Relaxed structures from a DFT study of pyrrole adsorbed on hydroxylated monoclinic ZrO2(-111), with 4.5 bridging OH per nm²

They can include metastable forms and reference structures, such as a clean host or a free molecule. Learned potentials proposed many of the starting structures, and made any amorphous part.

A slab (C4H17NO78Zr36), relaxed in r2SCAN+rVV10 with the first 45 atoms held:
136
Lattice="11.9703 0 0 -4.9808 11.1149 0 0 0 31" pbc="T T F"
H 0.136 2.003 5.001
H 6.455 5.707 5.001
H 0.808 9.414 5
H 7.439 2.711 5.131
H 1.79 6.416 5.131
H -3.862 10.115 5.135
O -0.314 2.757 5.399
O 6.005 6.461 5.4
O 0.357 10.167 5.4
O 7.946 3.331 5.665
O 2.297 7.037 5.664
O -3.355 10.739 5.665
O 10.665 0.424 6.316
O 5.014 4.129 6.315
O -0.636 7.834 6.316
O 4.149 0.677 6.63
O 8.146 0.699 6.563
Zr 9.684 2.355 6.648
O -1.501 4.382 6.631
O 2.496 4.404 6.561
Zr 4.033 6.059 6.648
O -3.155 8.109 6.562
O 4.819 8.087 6.63
Zr -1.617 9.764 6.647
Zr 3.741 2.632 7.046
Zr -1.91 6.337 7.046
Zr 4.411 10.042 7.046
Zr 6.226 0.108 7.101
Zr 0.575 3.813 7.1
Zr 6.894 7.518 7.101
O 1.75 2.014 7.175
O 8.07 5.719 7.178
O 2.42 9.424 7.178
Zr 0.501 0.4 7.405
Zr 6.821 4.106 7.405
Zr 1.17 7.811 7.405
O 5.89 2.14 7.743
O 0.24 5.845 7.743
O 6.559 9.55 7.743
O -0.659 2.231 8.026
O 5.661 5.936 8.027
O 0.011 9.641 8.027
O 8.57 3.07 8.241
O 2.919 6.775 8.241
O -2.731 10.48 8.24
O 3.798 3.014 8.993
O -1.854 6.713 8.989
O 4.467 10.426 8.987
O 6.682 0.2 9.321
O 1.04 3.902 9.323
O 7.355 7.602 9.313
O 0.241 0.314 9.546
O 6.562 4.021 9.545
O 0.911 7.723 9.545
Zr -0.088 5.734 9.843
Zr 6.231 9.44 9.844
Zr 5.554 2.036 9.858
O 4.243 0.464 10.015
O -1.403 4.168 10.01
O 4.914 7.875 10.004
Zr -0.28 2.342 10.17
Zr 6.038 6.043 10.163
Zr 0.385 9.752 10.167
Zr 8.621 3.555 10.261
Zr 2.97 7.266 10.256
Zr -2.684 10.962 10.262
O 9.744 1.726 10.42
O 4.092 5.437 10.422
O -1.561 9.131 10.412
Zr 8.423 0.161 10.582
Zr 2.789 3.858 10.6
Zr -2.876 7.567 10.585
O 1.777 1.873 10.885
O 8.099 5.576 10.884
O 2.442 9.29 10.877
O 7.305 2 11.113
O 1.655 5.701 11.117
O -4.002 9.395 11.108
O -1.107 6.587 11.442
O 5.202 10.282 11.44
O 4.545 2.888 11.464
O -0.231 2.836 12.197
O 6.115 6.568 12.181
O 0.437 10.234 12.194
O 8.997 3.666 12.398
O 3.33 7.389 12.396
O -2.313 11.048 12.387
O 8.094 0.049 12.686
O 2.436 3.751 12.705
O -3.202 7.455 12.692
Zr 1.521 1.77 13.019
Zr 7.852 5.481 13.021
Zr 2.188 9.199 13.019
O 0.262 0.165 13.24
Zr 7.762 2.088 13.323
O 6.588 3.889 13.274
Zr 2.107 5.789 13.297
O 0.94 7.589 13.278
Zr -3.533 9.492 13.327
Zr 4.593 3.264 13.437
Zr -1.052 6.964 13.382
Zr 5.265 10.672 13.377
O 4.19 5.267 13.712
Zr 4.982 7.266 13.746
O 5.849 1.478 13.841
O 9.836 1.513 13.791
Zr -1.343 3.539 13.792
O -1.464 8.921 13.804
Zr -0.684 10.95 13.785
O 0.188 5.197 13.862
O 6.51 8.898 13.865
O 3.316 1.737 14.074
O -2.33 5.467 14.125
O 3.986 9.171 14.12
O 0.39 2.54 14.756
O 6.69 6.259 14.769
O 1.061 9.98 14.768
O 8.657 3.134 15.037
O -2.652 10.553 15.03
O 2.996 6.802 15.077
H 0.946 3.062 15.347
H 7.197 6.888 15.294
H 1.574 10.625 15.266
H 1.897 0.202 15.431
H 8.222 3.895 15.437
H 2.536 7.548 15.479
H 5.655 4.277 15.865
H 3.395 5.31 16.088
C 4.81 3.734 16.268
N 3.605 4.371 16.442
H 5.499 1.752 16.904
C 4.711 2.487 16.862
C 2.75 3.554 17.113
C 3.407 2.367 17.387
H 1.755 3.883 17.37
H 2.99 1.517 17.903

A slab (C4H17NO78Zr36), relaxed in r2SCAN+rVV10 with the first 45 atoms held:
136
Lattice="11.9703 0 0 -4.9808 11.1149 0 0 0 31" pbc="T T F"
H 0.136 2.003 5.001
H 6.455 5.707 5.001
H 0.808 9.414 5
H 7.439 2.711 5.131
H 1.79 6.416 5.131
H -3.862 10.115 5.135
O -0.314 2.757 5.399
O 6.005 6.461 5.4
O 0.357 10.167 5.4
O 7.946 3.331 5.665
O 2.297 7.037 5.664
O -3.355 10.739 5.665
O 10.665 0.424 6.316
O 5.014 4.129 6.315
O -0.636 7.834 6.316
O 4.149 0.677 6.63
O 8.146 0.699 6.563
Zr 9.684 2.355 6.648
O -1.501 4.382 6.631
O 2.496 4.404 6.561
Zr 4.033 6.059 6.648
O -3.155 8.109 6.562
O 4.819 8.087 6.63
Zr -1.617 9.764 6.647
Zr 3.741 2.632 7.046
Zr -1.91 6.337 7.046
Zr 4.411 10.042 7.046
Zr 6.226 0.108 7.101
Zr 0.575 3.813 7.1
Zr 6.894 7.518 7.101
O 1.75 2.014 7.175
O 8.07 5.719 7.178
O 2.42 9.424 7.178
Zr 0.501 0.4 7.405
Zr 6.821 4.106 7.405
Zr 1.17 7.811 7.405
O 5.89 2.14 7.743
O 0.24 5.845 7.743
O 6.559 9.55 7.743
O -0.659 2.231 8.026
O 5.661 5.936 8.027
O 0.011 9.641 8.027
O 8.57 3.07 8.241
O 2.919 6.775 8.241
O -2.731 10.48 8.24
O 3.796 3.008 8.989
O -1.851 6.719 8.986
O 4.466 10.423 8.993
O 6.691 0.197 9.324
O 1.037 3.897 9.315
O 7.351 7.611 9.319
O 0.242 0.317 9.544
O 6.56 4.017 9.545
O 0.912 7.724 9.547
Zr 5.564 2.029 9.845
Zr -0.086 5.734 9.844
Zr 6.222 9.447 9.857
O 4.25 0.463 10.011
O -1.404 4.17 10.006
O 4.914 7.874 10.019
Zr -0.284 2.34 10.167
Zr 6.036 6.046 10.168
Zr 0.391 9.751 10.171
Zr 8.619 3.561 10.256
Zr 2.967 7.257 10.265
Zr -2.678 10.966 10.256
O 9.742 1.732 10.419
O 4.09 5.426 10.413
O -1.556 9.136 10.419
Zr 8.437 0.155 10.602
Zr 2.775 3.862 10.586
Zr -2.876 7.569 10.577
O 1.778 1.871 10.884
O 8.093 5.585 10.872
O 2.448 9.282 10.89
O 7.306 1.995 11.118
O 1.65 5.692 11.113
O -3.993 9.412 11.108
O 4.54 2.878 11.443
O -1.111 6.58 11.438
O 5.215 10.302 11.461
O -0.207 2.852 12.19
O 6.087 6.52 12.195
O 0.439 10.239 12.2
O 8.985 3.688 12.386
O 3.338 7.347 12.394
O -2.305 11.077 12.396
O 8.086 0.042 12.709
O 2.444 3.747 12.694
O -3.204 7.457 12.676
Zr 1.529 1.774 13.016
Zr 7.837 5.493 13.017
Zr 2.196 9.179 13.026
O 0.269 0.182 13.283
Zr 7.759 2.088 13.309
O 6.586 3.881 13.264
Zr 2.118 5.784 13.333
O 0.935 7.576 13.26
Zr -3.538 9.494 13.306
Zr 4.596 3.256 13.383
Zr -1.052 6.966 13.375
Zr 5.26 10.673 13.431
O 9.838 1.558 13.711
Zr -1.358 3.564 13.755
O 4.186 5.212 13.801
Zr 4.971 7.246 13.79
O -1.466 8.921 13.791
O 6.519 8.877 13.798
Zr -0.675 10.946 13.792
O 5.836 1.489 13.866
O 0.189 5.182 13.868
O 3.313 1.758 14.128
O -2.334 5.478 14.117
O 3.995 9.146 14.093
O 0.335 2.511 14.802
O 6.712 6.27 14.767
O 1.066 9.962 14.765
O 8.657 3.131 15.032
O 3.003 6.84 15.034
O -2.64 10.541 15.04
H 0.84 3.131 15.34
H 7.218 6.897 15.293
H 1.607 10.549 15.306
H 1.933 0.215 15.415
H 8.204 3.88 15.436
H 2.568 7.599 15.44
H 11.303 0.885 15.719
N 10.734 0.115 16.074
H 8.9 1.197 16.248
C 9.43 0.295 16.514
H 7.285 9.789 16.47
C 6.264 10.083 16.651
C 4.121 10.335 17.296
C 5.265 9.493 17.379
H 3.164 10.166 17.766
H 5.342 8.559 17.914

A slab (C4H17NO78Zr36), relaxed in r2SCAN+rVV10 with the first 45 atoms held:
136
Lattice="11.9703 0 0 -4.9808 11.1149 0 0 0 31" pbc="T T F"
H 0.136 2.003 5.001
H 6.455 5.707 5.001
H 0.808 9.414 5
H 7.439 2.711 5.131
H 1.79 6.416 5.131
H -3.862 10.115 5.135
O -0.314 2.757 5.399
O 6.005 6.461 5.4
O 0.357 10.167 5.4
O 7.946 3.331 5.665
O 2.297 7.037 5.664
O -3.355 10.739 5.665
O 10.665 0.424 6.316
O 5.014 4.129 6.315
O -0.636 7.834 6.316
O 4.149 0.677 6.63
O 8.146 0.699 6.563
Zr 9.684 2.355 6.648
O -1.501 4.382 6.631
O 2.496 4.404 6.561
Zr 4.033 6.059 6.648
O -3.155 8.109 6.562
O 4.819 8.087 6.63
Zr -1.617 9.764 6.647
Zr 3.741 2.632 7.046
Zr -1.91 6.337 7.046
Zr 4.411 10.042 7.046
Zr 6.226 0.108 7.101
Zr 0.575 3.813 7.1
Zr 6.894 7.518 7.101
O 1.75 2.014 7.175
O 8.07 5.719 7.178
O 2.42 9.424 7.178
Zr 0.501 0.4 7.405
Zr 6.821 4.106 7.405
Zr 1.17 7.811 7.405
O 5.89 2.14 7.743
O 0.24 5.845 7.743
O 6.559 9.55 7.743
O -0.659 2.231 8.026
O 5.661 5.936 8.027
O 0.011 9.641 8.027
O 8.57 3.07 8.241
O 2.919 6.775 8.241
O -2.731 10.48 8.24
O 3.797 3.008 8.989
O -1.853 6.721 8.986
O 4.468 10.424 8.993
O 6.69 0.198 9.324
O 1.035 3.897 9.313
O 7.351 7.61 9.32
O 0.242 0.316 9.545
O 6.561 4.018 9.545
O 0.91 7.724 9.547
Zr 5.562 2.029 9.843
Zr -0.089 5.734 9.844
Zr 6.223 9.446 9.858
O 4.247 0.463 10.01
O -1.406 4.17 10.005
O 4.912 7.874 10.016
Zr -0.282 2.338 10.162
Zr 6.035 6.046 10.167
Zr 0.389 9.752 10.17
Zr 8.62 3.562 10.257
Zr 2.966 7.257 10.262
Zr -2.68 10.965 10.261
O 9.742 1.732 10.422
O 4.089 5.426 10.412
O -1.557 9.135 10.42
Zr 8.439 0.153 10.6
Zr 2.774 3.861 10.585
Zr -2.878 7.57 10.582
O 1.778 1.871 10.884
O 8.092 5.585 10.877
O 2.446 9.283 10.885
O 7.305 1.996 11.117
O 1.648 5.69 11.109
O -3.996 9.409 11.113
O 4.543 2.882 11.442
O -1.118 6.577 11.44
O 5.214 10.297 11.465
O -0.205 2.863 12.18
O 6.086 6.529 12.194
O 0.438 10.245 12.197
O 8.979 3.685 12.396
O 3.336 7.343 12.388
O -2.304 11.075 12.398
O 8.086 0.046 12.705
O 2.447 3.75 12.692
O -3.207 7.458 12.686
Zr 1.532 1.776 13.021
Zr 7.838 5.494 13.02
Zr 2.19 9.18 13.019
O 0.931 7.575 13.242
O 0.267 0.185 13.273
Zr 7.756 2.084 13.297
O 6.589 3.884 13.279
Zr 2.116 5.787 13.327
Zr -3.54 9.498 13.323
Zr 4.598 3.259 13.382
Zr -1.056 6.966 13.377
Zr 5.262 10.674 13.437
O 9.839 1.563 13.711
Zr -1.339 3.561 13.746
O 4.186 5.216 13.804
Zr 4.965 7.245 13.786
O -1.466 8.923 13.792
O 6.518 8.887 13.84
Zr -0.674 10.949 13.792
O 5.838 1.492 13.863
O 0.19 5.193 13.865
O 3.32 1.762 14.125
O -2.334 5.465 14.12
O 3.985 9.147 14.074
O 0.371 2.555 14.769
O 6.71 6.275 14.769
O 1.059 9.951 14.757
O 2.998 6.848 15.03
O -2.646 10.543 15.037
O 8.642 3.094 15.078
H 0.877 3.187 15.291
H 7.223 6.92 15.267
H 1.616 10.478 15.343
H 1.899 0.19 15.436
H 2.567 7.611 15.432
H 8.179 3.839 15.48
H 11.286 0.603 15.86
H 9.012 1.594 16.101
C 10.453 0.044 16.267
N 9.237 0.657 16.449
H 6.202 9.187 16.889
C 5.399 9.907 16.855
C 3.42 10.934 17.12
H 7.4 0.127 17.384
C 4.1 9.76 17.385
H 3.702 8.899 17.898

A slab (C4H17NO78Zr36), relaxed in r2SCAN+rVV10 with the first 45 atoms held:
136
Lattice="11.9703 0 0 -4.9808 11.1149 0 0 0 31" pbc="T T F"
H 0.136 2.003 5.001
H 6.455 5.707 5.001
H 0.808 9.414 5
H 7.439 2.711 5.131
H 1.79 6.416 5.131
H -3.862 10.115 5.135
O -0.314 2.757 5.399
O 6.005 6.461 5.4
O 0.357 10.167 5.4
O 7.946 3.331 5.665
O 2.297 7.037 5.664
O -3.355 10.739 5.665
O 10.665 0.424 6.316
O 5.014 4.129 6.315
O -0.636 7.834 6.316
O 4.149 0.677 6.63
O 8.146 0.699 6.563
Zr 9.684 2.355 6.648
O -1.501 4.382 6.631
O 2.496 4.404 6.561
Zr 4.033 6.059 6.648
O -3.155 8.109 6.562
O 4.819 8.087 6.63
Zr -1.617 9.764 6.647
Zr 3.741 2.632 7.046
Zr -1.91 6.337 7.046
Zr 4.411 10.042 7.046
Zr 6.226 0.108 7.101
Zr 0.575 3.813 7.1
Zr 6.894 7.518 7.101
O 1.75 2.014 7.175
O 8.07 5.719 7.178
O 2.42 9.424 7.178
Zr 0.501 0.4 7.405
Zr 6.821 4.106 7.405
Zr 1.17 7.811 7.405
O 5.89 2.14 7.743
O 0.24 5.845 7.743
O 6.559 9.55 7.743
O -0.659 2.231 8.026
O 5.661 5.936 8.027
O 0.011 9.641 8.027
O 8.57 3.07 8.241
O 2.919 6.775 8.241
O -2.731 10.48 8.24
O 3.797 3.015 8.994
O -1.853 6.715 8.988
O 4.467 10.427 8.985
O 6.681 0.199 9.318
O 1.04 3.9 9.322
O 7.356 7.604 9.312
O 0.243 0.316 9.546
O 6.561 4.021 9.544
O 0.912 7.723 9.545
Zr -0.087 5.733 9.844
Zr 6.232 9.44 9.843
Zr 5.554 2.035 9.856
O 4.244 0.465 10.018
O -1.403 4.169 10.01
O 4.913 7.876 10.003
Zr -0.281 2.342 10.169
Zr 6.041 6.044 10.16
Zr 0.387 9.75 10.167
Zr 8.619 3.558 10.262
Zr 2.97 7.263 10.259
Zr -2.683 10.961 10.263
O 9.742 1.729 10.419
O 4.095 5.436 10.428
O -1.558 9.132 10.414
Zr 8.423 0.163 10.579
Zr 2.785 3.86 10.601
Zr -2.875 7.567 10.585
O 1.781 1.873 10.89
O 8.096 5.579 10.884
O 2.446 9.287 10.878
O 7.301 1.998 11.111
O 1.657 5.697 11.115
O -4 9.399 11.108
O -1.106 6.583 11.441
O 5.205 10.296 11.432
O 4.547 2.891 11.467
O -0.225 2.837 12.192
O 6.117 6.581 12.173
O 0.442 10.241 12.192
O 8.985 3.663 12.397
O 3.338 7.382 12.403
O -2.317 11.052 12.394
O 8.093 0.048 12.683
O 2.445 3.752 12.712
O -3.195 7.455 12.688
Zr 1.524 1.771 13.022
Zr 7.855 5.494 13.034
Zr 2.194 9.196 13.019
O 0.267 0.179 13.28
Zr 7.76 2.083 13.325
O 6.589 3.885 13.283
Zr 2.11 5.793 13.313
O 0.937 7.59 13.252
Zr -3.536 9.486 13.336
Zr 4.604 3.271 13.43
Zr -1.049 6.961 13.382
Zr 5.263 10.67 13.369
Zr 5 7.274 13.736
O 9.839 1.517 13.78
Zr -1.354 3.533 13.783
O 4.181 5.262 13.771
O -1.457 8.919 13.797
O 6.492 8.903 13.79
Zr -0.683 10.941 13.78
O 5.845 1.475 13.853
O 0.201 5.195 13.878
O 3.322 1.737 14.101
O -2.316 5.451 14.108
O 3.985 9.177 14.125
O 6.709 6.308 14.721
O 0.395 2.573 14.769
O 1.061 9.967 14.767
O 8.655 3.112 15.04
O -2.652 10.537 15.034
O 2.913 6.812 15.1
H 0.879 3.267 15.229
H 1.58 10.6 15.275
H 1.869 0.171 15.43
H 6.52 5.669 15.426
H 8.188 3.836 15.472
H 2.414 7.559 15.453
H 3.344 3.186 16.045
C 4.232 3.668 16.425
H 3.575 5.675 16.419
H 5.759 2.102 16.604
C 5.464 3.13 16.74
N 4.231 4.984 16.799
C 6.241 4.172 17.31
C 5.447 5.303 17.324
H 7.241 4.092 17.707
H 5.661 6.305 17.66
